Relaxed structures: Pm-3m Na3OCl(110) on Pnma GeSe(001)

3 cells of Na3OCl(110) on 2 of GeSe(001), with [1-11] along [010]; the film is strained by +0.4% and −1.4% in the plane and +0.5% along its normal. The learned potential PET-MAD placed the film on the substrate, for up to three pairs of terminations. DFT then relaxed up to 6 Å on each side of the interface, with the rest of the substrate held and the rest of the film rigid, and the same atoms of each slab alone.

The interface (18 Cl, 40 Ge, 54 Na, 18 O and 40 Se atoms), relaxed in r2SCAN+rVV10:
170
Lattice="7.5709 0 0 0 10.9043 0 0 0 56" pbc="T T F"
Ge 2.84 0.512 6.892
Ge 6.625 0.512 6.892
Se 2.836 9.196 8.172
Se 6.622 9.196 8.172
Se 0.948 1.534 8.252
Se 4.733 1.534 8.252
Ge 0.944 4.102 8.717
Ge 4.729 4.102 8.717
Ge 0.943 9.579 9.852
Ge 4.728 9.579 9.852
Se 2.836 3.809 10.386
Se 6.622 3.809 10.386
Se 0.948 7.088 10.467
Se 4.733 7.088 10.467
Ge 2.839 1.29 11.038
Ge 6.625 1.29 11.038
Ge 2.841 6.818 12.162
Ge 6.627 6.818 12.162
Se 0.946 1.612 12.724
Se 4.732 1.612 12.724
Se 2.839 9.292 12.827
Se 6.625 9.292 12.827
Ge 0.946 4.108 13.307
Ge 4.732 4.108 13.307
Ge 0.946 9.56 14.529
Ge 4.732 9.56 14.529
Se 2.839 3.84 15.009
Se 6.625 3.84 15.009
Se 0.946 7.064 15.113
Se 4.732 7.064 15.113
Ge 2.839 1.344 15.592
Ge 6.625 1.344 15.592
Ge 2.839 6.796 16.815
Ge 6.625 6.796 16.815
Se 0.946 1.612 17.295
Se 4.732 1.612 17.295
Se 2.839 9.292 17.398
Se 6.625 9.292 17.398
Ge 0.946 4.108 17.878
Ge 4.732 4.108 17.878
Ge 0.946 9.56 19.101
Ge 4.732 9.56 19.101
Se 2.839 3.84 19.58
Se 6.625 3.84 19.58
Se 0.946 7.064 19.684
Se 4.732 7.064 19.684
Ge 2.839 1.344 20.163
Ge 6.625 1.344 20.163
Ge 2.839 6.796 21.386
Ge 6.625 6.796 21.386
Se 0.946 1.612 21.866
Se 4.732 1.612 21.866
Se 2.839 9.292 21.969
Se 6.625 9.292 21.969
Ge 0.946 4.108 22.449
Ge 4.732 4.108 22.449
Ge 0.946 9.56 23.672
Ge 4.732 9.56 23.672
Se 2.839 3.84 24.151
Se 6.625 3.84 24.151
Se 4.709 7.089 24.24
Se 0.905 7.081 24.288
Ge 2.872 1.336 24.758
Ge 6.655 1.356 24.764
Ge 2.82 6.753 25.949
Ge 6.585 6.769 25.989
Se 0.993 1.565 26.486
Se 4.766 1.574 26.472
Se 2.809 9.29 26.576
Se 6.492 9.296 26.588
Ge 4.689 4.031 27.096
Ge 1.226 4.001 27.157
Ge 0.858 9.392 28.211
Se 0.983 6.925 28.418
Ge 4.648 9.34 28.352
Se 6.723 3.717 28.606
Se 4.572 6.838 28.726
Se 2.995 3.408 28.979
Ge 6.692 6.05 29.728
Na 2.698 0.626 30.523
Ge 3.028 5.489 30.7
Na 5.893 3.493 31.243
Na 0.915 7.869 31.231
Na 7.292 10.698 31.684
O 4.104 4.852 31.972
O 1.428 1.083 32.242
Na 5.389 7.002 32.211
Na 2.567 2.932 32.446
O 6.802 8.644 32.356
Cl 5.048 1.355 32.511
Cl 0.306 4.672 32.739
Cl 3.05 8.347 32.666
Na 5.332 9.617 33.78
Na 2.544 10.888 33.827
Na 0.144 1.985 33.883
Na 2.683 5.848 33.893
Na 5.282 4.067 34.055
Na 0.248 7.876 34.144
Cl 2.846 3.22 35.359
Cl 5.256 6.579 35.406
Na 5.176 1.27 35.5
O 6.543 3.017 35.523
Na 0.279 4.83 35.508
O 1.505 6.694 35.546
O 4.013 10.309 35.494
Na 2.903 8.412 35.571
Cl 0.22 10.333 35.663
Na 2.762 0.306 37.104
Na 0.239 2.124 37.104
Na 5.286 3.941 37.104
Na 2.762 5.759 37.104
Na 0.239 7.576 37.104
Na 5.286 9.393 37.104
O 1.5 1.215 38.679
Cl 5.286 1.215 38.679
Na 2.762 3.033 38.679
Cl 0.239 4.85 38.679
O 4.024 4.85 38.679
Na 5.286 6.667 38.679
Cl 2.762 8.485 38.679
O 6.548 8.485 38.679
Na 0.239 10.302 38.679
Na 2.762 0.306 40.254
Na 0.239 2.124 40.254
Na 5.286 3.941 40.254
Na 2.762 5.759 40.254
Na 0.239 7.576 40.254
Na 5.286 9.393 40.254
Na 5.286 1.215 41.828
Cl 2.762 3.033 41.828
O 6.548 3.033 41.828
Na 0.239 4.85 41.828
O 1.5 6.667 41.828
Cl 5.286 6.667 41.828
Na 2.762 8.485 41.828
Cl 0.239 10.302 41.828
O 4.024 10.302 41.828
Na 2.762 0.306 43.403
Na 0.239 2.124 43.403
Na 5.286 3.941 43.403
Na 2.762 5.759 43.403
Na 0.239 7.576 43.403
Na 5.286 9.393 43.403
Cl 5.248 1.23 44.928
Cl 0.2 4.864 44.928
Cl 2.724 8.499 44.928
O 1.489 1.229 44.998
Na 2.793 3.018 44.995
O 4.013 4.864 44.998
Na 5.316 6.653 44.995
O 6.536 8.498 44.998
Na 0.269 10.287 44.995
Na 0.022 2.269 46.304
Na 2.546 5.904 46.304
Na 5.069 9.539 46.304
Na 2.639 0.413 46.748
Na 5.162 4.048 46.748
Na 0.115 7.683 46.748
Cl 2.773 3.049 48.067
O 6.601 3.003 48.137
O 1.554 6.638 48.137
Cl 5.296 6.683 48.067
Cl 0.249 10.318 48.067
O 4.077 10.272 48.137
Na 5.057 1.385 48.294
Na 0.009 5.02 48.294
Na 2.533 8.655 48.294
Na 0.563 1.905 49.164
Na 3.087 5.54 49.164
Na 5.61 9.175 49.164

The strained slab of Pm-3m Na3OCl(110) alone (18 Cl, 54 Na and 18 O atoms), relaxed in r2SCAN+rVV10:
90
Lattice="7.5709 0 0 0 10.9043 0 0 0 32" pbc="T T F"
Na 3.09 0.071 7.095
Na 5.612 3.706 7.095
Na 0.565 7.341 7.093
Na 2.537 3.185 7.949
Na 0.01 10.458 7.945
Na 5.064 6.82 7.956
O 1.555 1.17 8.115
O 4.078 4.805 8.116
O 6.603 8.442 8.117
Cl 5.3 1.215 8.183
Cl 0.252 4.849 8.182
Cl 2.776 8.484 8.186
Na 0.118 2.213 9.506
Na 2.637 5.849 9.5
Na 5.163 9.485 9.503
Na 2.545 0.433 9.947
Na 5.069 4.072 9.949
Na 0.031 7.719 9.948
Na 5.316 1.188 11.251
Cl 2.723 3.027 11.331
O 6.537 3.033 11.252
Na 0.268 4.823 11.251
O 1.492 6.667 11.252
Cl 5.254 6.672 11.33
Na 2.802 8.451 11.255
Cl 0.203 10.307 11.329
O 4.015 10.302 11.253
Na 2.765 0.292 12.847
Na 0.241 2.11 12.847
Na 5.288 3.927 12.847
Na 2.765 5.745 12.847
Na 0.241 7.562 12.847
Na 5.288 9.379 12.847
O 1.503 1.201 14.422
Cl 5.288 1.201 14.422
Na 2.765 3.018 14.422
Cl 0.241 4.836 14.422
O 4.026 4.836 14.422
Na 5.288 6.653 14.422
Cl 2.765 8.471 14.422
O 6.55 8.471 14.422
Na 0.241 10.288 14.422
Na 2.765 0.292 15.996
Na 0.241 2.11 15.996
Na 5.288 3.927 15.996
Na 2.765 5.745 15.996
Na 0.241 7.562 15.996
Na 5.288 9.379 15.996
Na 5.288 1.201 17.571
Cl 2.765 3.018 17.571
O 6.55 3.018 17.571
Na 0.241 4.836 17.571
O 1.503 6.653 17.571
Cl 5.288 6.653 17.571
Na 2.765 8.471 17.571
Cl 0.241 10.288 17.571
O 4.026 10.288 17.571
Na 2.765 0.292 19.146
Na 0.241 2.11 19.146
Na 5.288 3.927 19.146
Na 2.765 5.745 19.146
Na 0.241 7.562 19.146
Na 5.288 9.379 19.146
O 1.491 1.215 20.741
Cl 5.25 1.216 20.671
Na 2.795 3.004 20.738
O 4.015 4.849 20.741
Cl 0.203 4.85 20.671
Na 5.319 6.638 20.738
Cl 2.726 8.485 20.671
O 6.539 8.484 20.741
Na 0.271 10.273 20.738
Na 0.024 2.255 22.047
Na 2.548 5.89 22.047
Na 5.072 9.525 22.047
Na 2.641 0.399 22.491
Na 5.165 4.034 22.491
Na 0.117 7.669 22.491
Cl 2.775 3.034 23.81
Cl 5.299 6.669 23.81
Cl 0.252 10.304 23.81
O 6.603 2.989 23.88
O 1.556 6.623 23.88
O 4.08 10.258 23.88
Na 5.059 1.371 24.037
Na 0.012 5.006 24.037
Na 2.535 8.641 24.037
Na 0.565 1.891 24.907
Na 3.089 5.526 24.907
Na 5.613 9.161 24.907
